Relaxed structures: Pbcn CaB2O4(101) on Fm-3m CaTe(100)

3 cells of CaB2O4(101) on 8 of CaTe(100), with [10-1] along [001]; the film is strained by −0.9% and −3.1% in the plane and +2.8% along its normal. The learned potential PET-MAD placed the film on the substrate, for up to three pairs of terminations. DFT then relaxed up to 6 Å on each side of the interface, with the rest of the substrate held and the rest of the film rigid, and the same atoms of each slab alone.

The interface (84 B, 90 Ca, 168 O and 48 Te atoms), relaxed in r2SCAN+rVV10:
390
Lattice="8.994 8.994 0 -8.994 8.994 0 0 0 51.2" pbc="T T F"
Te -4.494 4.496 6.839
Te 0.003 4.496 6.839
Te -8.991 8.993 6.839
Te -4.494 8.993 6.839
Te 0.003 8.993 6.839
Te 4.5 8.993 6.839
Te -4.494 13.49 6.839
Te 0.003 13.49 6.839
Ca -2.244 2.248 7.003
Ca -6.741 6.745 7.003
Ca -2.244 6.745 7.003
Ca 2.253 6.745 7.003
Ca -6.741 11.242 7.003
Ca -2.244 11.242 7.003
Ca 2.253 11.242 7.003
Ca -2.244 15.739 7.003
Ca -4.49 4.5 10.044
Ca 0.007 4.5 10.044
Ca -8.987 8.997 10.044
Ca -4.49 8.997 10.044
Ca 0.007 8.997 10.044
Ca 4.504 8.997 10.044
Ca -4.49 13.494 10.044
Ca 0.007 13.494 10.044
Te -2.246 2.25 10.096
Te 2.251 2.25 10.096
Te -6.743 6.747 10.096
Te -2.246 6.747 10.096
Te 2.251 6.747 10.096
Te 6.748 6.747 10.096
Te -2.246 11.244 10.096
Te 2.251 11.244 10.096
Te 0 0 13.25
Ca -2.248 2.248 13.25
Ca 2.248 2.248 13.25
Te -4.497 4.497 13.25
Te 0 4.497 13.25
Te 4.497 4.497 13.25
Ca -6.745 6.745 13.25
Ca -2.248 6.745 13.25
Ca 2.248 6.745 13.25
Ca 6.745 6.745 13.25
Te -4.497 8.994 13.25
Te 0 8.994 13.25
Te 4.497 8.994 13.25
Ca -2.248 11.242 13.25
Ca 2.248 11.242 13.25
Te 0 13.491 13.25
Ca 0 0 16.429
Te -2.248 2.248 16.429
Te 2.248 2.248 16.429
Ca -4.497 4.497 16.429
Ca 0 4.497 16.429
Ca 4.497 4.497 16.429
Te -6.745 6.745 16.429
Te -2.248 6.745 16.429
Te 2.248 6.745 16.429
Te 6.745 6.745 16.429
Ca -4.497 8.994 16.429
Ca 0 8.994 16.429
Ca 4.497 8.994 16.429
Te -2.248 11.242 16.429
Te 2.248 11.242 16.429
Ca 0 13.491 16.429
Ca -2.307 6.719 19.549
Te -4.491 9.029 19.536
Ca -2.22 11.27 19.523
Ca 2.201 2.209 19.588
Ca -2.23 2.265 19.614
Te 0.009 4.517 19.571
Te 4.472 4.518 19.592
Ca 2.247 6.751 19.641
Te 0.016 8.973 19.623
Te 4.498 8.995 19.619
Ca 2.217 11.221 19.603
Te 0.054 13.537 19.57
Ca -2.257 15.711 19.631
Ca -6.705 6.784 19.695
Te 8.936 8.938 19.686
Te 4.433 13.421 19.675
Te -2.081 11.414 22.513
Te -2.46 6.673 22.59
Ca -4.378 9.168 22.634
Ca 0.095 13.562 22.63
Ca -0.002 4.543 22.678
Ca 4.535 9.029 22.661
Te -6.863 11.12 22.696
Te -2.232 2.259 22.768
Ca -4.514 13.353 22.777
Ca -0.185 8.893 22.862
Te -6.683 6.796 22.954
Te 2.338 6.812 22.955
Ca 8.823 8.956 23.104
Ca 4.484 13.332 23.072
Te -2.331 15.638 23.348
Te 2.156 11.125 23.455
O -1.085 9.348 24.904
O -4.211 12.593 24.893
O -3.479 9.606 24.971
O 0.318 4.367 25.087
O -0.498 6.608 25.107
B -2.282 8.879 25.204
O -3.922 3.926 25.377
O 8.382 9.294 25.401
B -5.314 12.034 25.374
O 2.57 3.83 25.549
B 0.464 5.713 25.55
B 1.266 3.504 25.777
B -1.627 6.582 25.881
O -2.484 7.677 25.88
B -4.523 9.652 25.896
O -5.417 10.722 25.854
Ca -1.653 3.308 26.048
B 7.338 9.179 26.207
Ca 0.232 10.565 26.225
Ca -2.818 13.674 26.205
Ca -4.472 6.406 26.303
O -6.634 6.944 26.291
Ca 3 7.481 26.267
Ca -7.38 9.244 26.334
O 6.312 10.161 26.275
B 4.283 12.466 26.343
O 1.363 6.035 26.429
O 0.78 2.574 26.588
O -1.989 5.545 26.645
O -4.817 8.698 26.756
O 3.3 13.348 26.815
B 5.059 10.069 26.895
B 1.346 15.437 26.926
O 4.385 11.285 27.073
O 7.125 8.172 27.154
B 2.024 13.045 27.239
O 0.3 16.325 27.216
O 4.36 5.994 27.314
O 1.39 8.917 27.343
O -1.6 11.964 27.265
B -1.039 16.058 27.32
O 4.465 8.973 27.359
O 1.157 14.133 27.391
O 1.556 11.844 27.537
O -1.589 14.901 27.649
B 3.866 4.913 27.926
B -2.096 10.888 27.884
B 0.937 7.87 28.049
O -1.24 9.788 27.973
O -4.26 12.81 27.959
O -1.53 3.336 28.373
O -0.385 7.641 28.412
O -3.344 10.714 28.445
O 2.662 4.747 28.561
O -4.339 6.409 28.59
O 1.901 7.007 28.576
B -1.421 8.563 28.617
O -7.314 9.442 28.608
B -4.412 11.604 28.629
B 1.615 5.657 28.783
Ca 1.23 2.738 28.926
Ca -1.764 5.645 28.944
Ca 5.514 7.367 28.877
Ca 2.647 10.269 28.89
Ca -4.748 8.706 29.002
Ca -0.445 13.293 28.976
B -1.764 2.403 29.271
O 0.528 5.143 29.357
B -4.698 5.435 29.4
O -2.43 8.203 29.384
B -7.683 8.461 29.411
O -5.42 11.214 29.381
O -0.797 1.418 29.501
O -3.778 4.409 29.631
O -6.774 7.419 29.623
B 7.98 9.133 29.989
B 4.973 12.101 30.017
B 1.976 15.117 30.038
O 6.106 11.284 30.085
O 3.108 14.298 30.109
O 0.137 17.349 30.146
O 3.92 8.416 30.249
O 0.917 11.396 30.232
O 6.824 8.586 30.327
O -2.07 14.391 30.273
O 3.817 11.566 30.363
O 0.822 14.585 30.396
O 4.645 5.698 30.624
O 1.647 8.696 30.624
O -1.351 11.694 30.624
B 2.784 7.883 30.68
B -0.214 10.881 30.68
B -3.212 13.879 30.68
O 2.557 6.6 31.154
O -0.441 9.598 31.154
O -3.439 12.596 31.154
O 1.269 2.754 31.285
O -1.729 5.752 31.285
O -4.727 8.75 31.285
B 3.475 5.564 31.357
B 0.477 8.562 31.357
B -2.521 11.56 31.357
Ca 0.561 5.297 31.721
Ca -2.437 8.295 31.721
Ca 5.194 9.654 31.723
Ca -5.434 11.293 31.721
Ca 2.196 12.652 31.723
Ca -0.802 15.65 31.723
B 0.285 2.386 32.083
B -2.713 5.384 32.083
B -5.711 8.382 32.083
O 3.121 4.588 32.168
O 0.123 7.586 32.168
O -2.875 10.584 32.168
O -0.755 3.302 32.28
O -3.753 6.3 32.28
O -6.751 9.298 32.28
O 0.146 1.204 32.799
B -2.033 3.068 32.755
O -2.852 4.202 32.799
B -5.031 6.066 32.755
O -5.85 7.2 32.799
B -8.029 9.064 32.755
O 6.278 7.99 33.037
O 3.28 10.988 33.037
O 0.282 13.986 33.037
O 6.452 10.925 33.186
O 3.454 13.923 33.186
O 0.456 16.921 33.186
O 3.589 8.718 33.42
O 0.591 11.716 33.42
O -2.407 14.714 33.42
B 5.768 6.853 33.465
B 2.77 9.851 33.465
B -0.228 12.849 33.465
O 4.489 6.619 33.938
O 1.491 9.617 33.938
O -1.507 12.615 33.938
O 0.616 5.334 34.055
B 3.451 7.536 34.137
O -2.382 8.332 34.055
B 0.453 10.534 34.137
O -5.38 11.33 34.055
B -2.545 13.532 34.137
Ca 3.175 4.626 34.5
Ca 0.177 7.624 34.5
Ca 7.534 9.262 34.497
Ca -2.821 10.622 34.5
Ca 4.536 12.26 34.497
Ca 1.538 15.258 34.497
B 0.263 4.354 34.864
O 2.467 7.17 34.937
B -2.735 7.352 34.864
O -0.53 10.168 34.937
B -5.733 10.35 34.864
O -3.528 13.166 34.937
O 1.181 3.319 35.066
O -1.817 6.317 35.066
O -4.814 9.315 35.066
B 0.952 2.035 35.539
B -2.046 5.034 35.539
B -5.044 8.031 35.539
O -0.91 4.218 35.591
O -3.908 7.216 35.591
O -6.906 10.214 35.591
O 5.866 10.35 35.818
O 2.868 13.348 35.818
O -0.13 16.346 35.818
O -0.184 1.514 35.959
O -3.182 4.512 35.959
O -6.18 7.51 35.959
O 6.589 7.643 36.176
B 4.729 9.828 36.232
O 3.591 10.641 36.176
B 1.731 12.826 36.232
O 0.593 13.639 36.176
B -1.267 15.824 36.232
O 4.501 8.545 36.706
O 1.503 11.543 36.706
O -1.495 14.541 36.706
O 3.213 4.699 36.837
O 0.215 7.697 36.837
O -2.782 10.695 36.837
B 5.42 7.509 36.909
B 2.422 10.507 36.909
B -0.576 13.505 36.909
Ca -1.856 2.605 37.276
Ca -4.854 5.603 37.276
Ca 2.506 7.241 37.274
Ca -7.852 8.601 37.276
Ca -0.492 10.239 37.274
Ca -3.49 13.237 37.274
B 2.229 4.33 37.635
B -0.769 7.329 37.635
B -3.767 10.326 37.635
O 5.065 6.532 37.72
O 2.067 9.53 37.72
O -0.931 12.528 37.72
O 1.19 5.246 37.833
O -1.808 8.244 37.833
O -4.806 11.242 37.833
B -0.088 5.013 38.308
B -3.086 8.011 38.308
B -6.084 11.009 38.308
O 2.091 3.148 38.352
O -0.907 6.146 38.352
O -3.905 9.144 38.352
O -0.757 0.938 38.595
O -3.755 3.936 38.595
O -6.753 6.934 38.595
O -0.602 3.884 38.768
O -3.6 6.882 38.768
O -6.598 9.88 38.768
B 7.716 8.789 39.009
O 5.536 10.658 38.955
B 4.718 11.787 39.009
O 2.538 13.656 38.955
B 1.72 14.785 39.009
O -0.46 16.654 38.955
O 6.439 8.565 39.475
O 3.441 11.563 39.475
O 0.443 14.561 39.475
O 2.655 7.298 39.573
O -0.343 10.296 39.573
O -3.341 13.294 39.573
B 5.405 9.483 39.684
B 2.408 12.481 39.684
B -0.591 15.479 39.684
Ca 0.439 2.191 40.081
Ca -2.559 5.189 40.081
Ca 5.123 6.567 40.083
Ca -5.557 8.187 40.081
Ca 2.125 9.565 40.083
Ca -0.873 12.563 40.083
B 2.228 6.247 40.227
B -0.77 9.245 40.227
B -3.767 12.243 40.227
O 3.091 5.163 40.361
O 0.093 8.161 40.361
O -2.905 11.159 40.361
O 4.431 9.128 40.495
O 1.433 12.126 40.495
O -1.565 15.124 40.495
O 0.991 6.058 40.816
O -2.007 9.056 40.816
O -5.005 12.054 40.816
B 2.909 3.929 40.919
B -0.089 6.927 40.919
B -3.087 9.925 40.919
O -1.172 3.317 41.508
O 1.84 3.425 41.542
O -4.17 6.314 41.508
O -1.158 6.423 41.542
O -7.168 9.312 41.508
O -4.156 9.421 41.542
O -0.47 0.594 41.787
O -3.468 3.592 41.787
O -6.466 6.59 41.787
B -2.336 2.781 41.868
B -5.334 5.779 41.868
B -8.332 8.777 41.868
O 5.018 6.392 42.347
O 2.02 9.39 42.347
O 6.428 10.495 42.306
O -0.978 12.388 42.347
O 3.429 13.493 42.306
O 0.432 16.491 42.306
B 7.292 9.395 42.439
B 4.294 12.393 42.439
B 1.296 15.391 42.439
Ca 0.278 4.732 42.576
Ca -2.72 7.731 42.576
Ca -5.718 10.729 42.576
Ca 4.392 9.127 42.782
Ca 1.394 12.125 42.782
Ca -1.604 15.123 42.782
O 6.837 8.352 43.079
O 3.839 11.35 43.079
O 0.841 14.348 43.079
B 4.279 6.223 43.462
B 1.281 9.221 43.462
B -1.717 12.219 43.462
O 3.409 7.261 43.838
O 0.411 10.259 43.838
O -2.587 13.257 43.838
O 1.467 5.83 43.924
O -1.531 8.828 43.924
O -4.529 11.826 43.924
B 2.034 7.009 44.055
B -0.964 10.007 44.055
B -3.962 13.005 44.055
O 4.322 5.169 44.317
O 1.324 8.167 44.317
O -1.674 11.165 44.317

The strained slab of Pbcn CaB2O4(101) alone (84 B, 42 Ca and 168 O atoms), relaxed in r2SCAN+rVV10:
294
Lattice="8.994 8.994 0 -8.994 8.994 0 0 0 33.6" pbc="T T F"
O 2.591 3.425 6.955
O -0.534 6.294 6.953
B 0.651 5.655 7.317
B -5.171 11.845 7.255
O -4.054 12.532 7.316
O -0.765 9.18 7.439
O 0.481 4.266 7.516
O 1.781 6.284 7.55
B -2.029 8.829 7.511
O -2.478 7.485 7.589
O -3.041 9.777 7.614
O -5.301 10.468 7.581
B 1.587 3.464 7.875
B -1.508 6.494 7.877
B -4.31 9.63 8.101
O -3.616 3.956 8.229
O -6.577 6.93 8.23
O -0.521 1.02 8.352
Ca -1.418 3.403 8.552
Ca -4.359 6.416 8.595
Ca -7.248 9.411 8.582
Ca 3.003 7.537 8.722
Ca -2.929 13.594 8.741
Ca 0.09 10.589 8.765
B 4.367 12.505 8.928
B 1.384 15.509 8.913
O 1.537 2.77 9.024
O -1.681 5.777 9.005
O -4.699 8.751 9.041
B 7.416 9.542 8.957
O 6.28 10.375 9.029
O 3.3 13.395 9.142
O 0.301 16.392 9.056
B 4.997 10.129 9.461
B -0.973 16.171 9.52
O 7.221 8.317 9.62
O 4.179 11.26 9.553
B 2.01 13.165 9.55
O 1.19 14.293 9.597
O 4.335 5.993 9.77
O 1.359 9.008 9.819
O 4.468 8.962 9.818
O -1.648 12.001 9.777
O 1.474 12.005 9.916
O -1.521 15.011 9.88
B 3.841 4.921 10.398
B 0.861 7.933 10.436
B -2.152 10.917 10.378
O -1.278 9.839 10.487
O -4.282 12.832 10.48
O 1.745 6.867 10.564
O -1.349 3.389 10.845
O -4.341 6.403 10.883
O -7.33 9.388 10.874
O -3.396 10.723 10.919
O 2.619 4.745 10.99
O -0.387 7.735 10.967
B 1.543 5.617 11.129
B -1.463 8.609 11.102
B -4.466 11.601 11.088
Ca 1.228 2.704 11.267
Ca -1.776 5.703 11.279
Ca 5.583 7.38 11.26
Ca -4.781 8.699 11.31
Ca 2.603 10.368 11.289
Ca -0.41 13.372 11.282
B -1.693 2.423 11.673
B -4.694 5.422 11.687
B -7.692 8.417 11.687
O 0.484 5.184 11.774
O -2.509 8.196 11.778
O -5.498 11.182 11.781
O -0.771 1.395 11.89
O -3.771 4.391 11.888
O -6.771 7.386 11.905
B 7.986 9.107 12.346
O 6.129 11.289 12.409
B 4.997 12.104 12.352
O 3.124 14.279 12.415
B 1.993 15.098 12.358
O 0.122 17.279 12.408
O 3.9 8.419 12.589
O 0.905 11.413 12.6
O -2.095 14.411 12.593
O 6.838 8.588 12.746
O 3.853 11.582 12.76
O 0.847 14.575 12.76
O 4.629 5.715 12.983
B 2.768 7.9 13.039
O 1.631 8.713 12.983
B -0.23 10.898 13.039
O -1.367 11.711 12.983
B -3.228 13.896 13.039
O 2.541 6.617 13.513
O -0.457 9.615 13.513
O -3.455 12.613 13.513
O 1.253 2.771 13.644
O -1.745 5.769 13.644
O -4.743 8.767 13.644
B 3.459 5.581 13.716
B 0.461 8.579 13.716
B -2.537 11.577 13.716
Ca 0.545 5.313 14.08
Ca -2.452 8.311 14.08
Ca 5.178 9.671 14.082
Ca -5.451 11.309 14.08
Ca 2.18 12.669 14.082
Ca -0.818 15.667 14.082
B 0.269 2.403 14.442
B -2.729 5.401 14.442
B -5.727 8.399 14.442
O 3.105 4.604 14.527
O 0.107 7.602 14.527
O -2.891 10.601 14.527
O -0.771 3.318 14.639
O -3.769 6.316 14.639
O -6.767 9.314 14.639
B -2.049 3.085 15.114
B -5.047 6.083 15.114
B -8.045 9.081 15.114
O 0.13 1.22 15.158
O -2.868 4.218 15.158
O -5.866 7.216 15.158
O 6.262 8.007 15.396
O 3.264 11.005 15.396
O 0.266 14.003 15.396
O 6.436 10.942 15.544
O 3.438 13.94 15.544
O 0.44 16.938 15.544
B 5.752 6.87 15.823
O 3.573 8.734 15.779
B 2.754 9.867 15.823
O 0.575 11.732 15.779
B -0.244 12.866 15.823
O -2.423 14.73 15.779
O 4.473 6.635 16.297
O 1.475 9.633 16.297
O -1.523 12.631 16.297
O 0.6 5.351 16.414
O -2.398 8.349 16.414
O -5.396 11.347 16.414
B 3.435 7.552 16.496
B 0.437 10.55 16.496
B -2.561 13.548 16.496
Ca 3.159 4.642 16.859
Ca 0.161 7.64 16.859
Ca 7.518 9.278 16.856
Ca -2.837 10.638 16.859
Ca 4.52 12.276 16.856
Ca 1.522 15.274 16.856
B 0.247 4.371 17.223
B -2.751 7.369 17.223
B -5.749 10.367 17.223
O 2.451 7.186 17.296
O -0.547 10.184 17.296
O -3.544 13.182 17.296
O 1.165 3.336 17.425
O -1.832 6.334 17.425
O -4.83 9.332 17.425
B 0.936 2.052 17.898
B -2.062 5.05 17.898
B -5.06 8.048 17.898
O -0.926 4.235 17.95
O -3.924 7.233 17.95
O -6.922 10.231 17.95
O 5.85 10.367 18.177
O 2.852 13.365 18.177
O -0.146 16.363 18.177
O -0.2 1.53 18.318
O -3.198 4.528 18.318
O -6.196 7.526 18.318
O 6.573 7.66 18.535
O 3.575 10.658 18.535
O 0.577 13.656 18.535
B 4.713 9.844 18.591
B 1.715 12.842 18.591
B -1.283 15.84 18.591
O 4.486 8.561 19.065
O 1.488 11.559 19.065
O -1.51 14.557 19.065
O 3.197 4.715 19.196
O 0.2 7.713 19.196
O -2.798 10.711 19.196
B 5.404 7.526 19.268
B 2.406 10.524 19.268
B -0.592 13.522 19.268
Ca -1.872 2.621 19.634
Ca -4.87 5.619 19.634
Ca 2.49 7.258 19.632
Ca -7.868 8.617 19.634
Ca -0.508 10.256 19.632
Ca -3.506 13.254 19.632
B 2.213 4.347 19.994
B -0.785 7.345 19.994
B -3.783 10.343 19.994
O 5.049 6.549 20.079
O 2.051 9.547 20.079
O -0.947 12.545 20.079
O 1.174 5.263 20.192
O -1.824 8.261 20.192
O -4.822 11.259 20.192
O 2.075 3.165 20.71
B -0.104 5.029 20.666
O -0.923 6.163 20.71
B -3.102 8.027 20.666
O -3.921 9.161 20.71
B -6.1 11.025 20.666
O -0.773 0.955 20.954
O -3.771 3.953 20.954
O -6.769 6.951 20.954
O -0.618 3.901 21.127
O -3.616 6.899 21.127
O -6.614 9.897 21.127
O 5.52 10.674 21.314
O 2.522 13.672 21.314
O -0.476 16.67 21.314
B 7.7 8.806 21.368
B 4.702 11.804 21.368
B 1.704 14.802 21.368
O 6.423 8.582 21.834
O 3.425 11.58 21.834
O 0.427 14.578 21.834
O 2.639 7.315 21.931
O -0.359 10.313 21.931
O -3.357 13.311 21.931
B 5.389 9.499 22.043
B 2.392 12.497 22.043
B -0.607 15.495 22.043
Ca 0.422 2.208 22.439
Ca -2.576 5.205 22.439
Ca 5.107 6.584 22.442
Ca -5.573 8.204 22.439
Ca 2.109 9.582 22.442
Ca -0.889 12.58 22.442
B 2.212 6.263 22.586
B -0.786 9.261 22.586
B -3.784 12.259 22.586
O 3.075 5.18 22.719
O 0.077 8.178 22.719
O -2.921 11.176 22.719
O 4.415 9.145 22.853
O 1.417 12.143 22.853
O -1.581 15.141 22.853
O 0.975 6.075 23.175
O -2.023 9.073 23.175
O -5.021 12.071 23.175
B 2.893 3.946 23.277
B -0.105 6.944 23.277
B -3.103 9.942 23.277
O -1.188 3.333 23.867
O 1.824 3.441 23.901
O -4.186 6.331 23.867
O -1.174 6.439 23.901
O -7.184 9.329 23.867
O -4.172 9.437 23.901
O -0.486 0.611 24.146
O -3.484 3.609 24.146
O -6.482 6.607 24.146
B -2.352 2.798 24.227
B -5.35 5.796 24.227
B -8.348 8.794 24.227
O 5.002 6.408 24.706
O 2.004 9.406 24.706
O 6.411 10.511 24.665
O -0.994 12.404 24.706
O 3.413 13.509 24.665
O 0.415 16.508 24.665
B 7.276 9.412 24.798
B 4.278 12.41 24.798
B 1.28 15.408 24.798
Ca 0.262 4.749 24.934
Ca -2.736 7.747 24.934
Ca -5.734 10.745 24.934
Ca 4.376 9.144 25.141
Ca 1.378 12.142 25.141
Ca -1.62 15.14 25.141
O 6.821 8.369 25.438
O 3.823 11.367 25.438
O 0.825 14.365 25.438
B 4.263 6.24 25.82
B 1.265 9.238 25.82
B -1.733 12.236 25.82
O 3.393 7.277 26.197
O 0.395 10.275 26.197
O -2.603 13.273 26.197
O 1.451 5.847 26.282
O -1.547 8.845 26.282
O -4.545 11.843 26.282
B 2.018 7.026 26.414
B -0.98 10.024 26.414
B -3.978 13.021 26.414
O 4.306 5.186 26.676
O 1.308 8.184 26.676
O -1.69 11.182 26.676
